Relaxed structures: R3m BaTiO3(11-20) on Pm-3m SrZrO3(110)

1 cell of BaTiO3(11-20) on 1 of SrZrO3(110), with [1-10-1] along [001]; the film is strained by +3.5% and +3.3% in the plane and −0.8% along its normal. The learned potential PET-MAD placed the film on the substrate, for up to three pairs of terminations. DFT then relaxed up to 6 Å on each side of the interface, with the rest of the substrate held and the rest of the film rigid, and the same atoms of each slab alone.

The strained slab of R3m BaTiO3(11-20) alone (7 Ba, 21 O and 7 Ti atoms), relaxed in r2SCAN+rVV10:
35
Lattice="4.1398 0 0 0 5.8546 0 0 0 33.6" pbc="T T F"
O 2.053 1.499 7.298
Ba 0.029 2.907 8.307
Ti 2.167 0.268 8.518
O 4.044 5.774 8.473
O 2.025 4.209 9.675
O 2.05 1.382 9.943
Ba 0.044 0.037 11.236
O 4.035 2.927 11.155
Ti 2.2 3.076 11.155
O 2.038 4.355 12.518
O 2.042 1.426 12.653
Ti 2.185 0.163 13.996
Ba 0.048 2.995 13.996
O 4.042 5.84 13.996
O 2.04 1.379 15.382
O 2.041 4.308 15.417
Ba 0.048 0.068 16.8
O 4.042 2.913 16.801
Ti 2.185 3.09 16.8
O 2.041 1.381 18.221
O 2.04 4.307 18.186
Ti 2.185 0.163 19.604
Ba 0.048 2.995 19.604
O 4.042 5.84 19.605
O 2.04 1.379 20.99
O 2.041 4.308 21.025
Ba 0.052 0.03 22.368
O 4.034 2.921 22.435
Ti 2.199 3.068 22.437
O 2.048 1.393 23.676
O 2.022 4.225 23.893
Ti 2.173 0.281 25.101
O 4.042 5.763 25.157
Ba 0.044 2.933 25.291
O 2.047 1.51 26.32
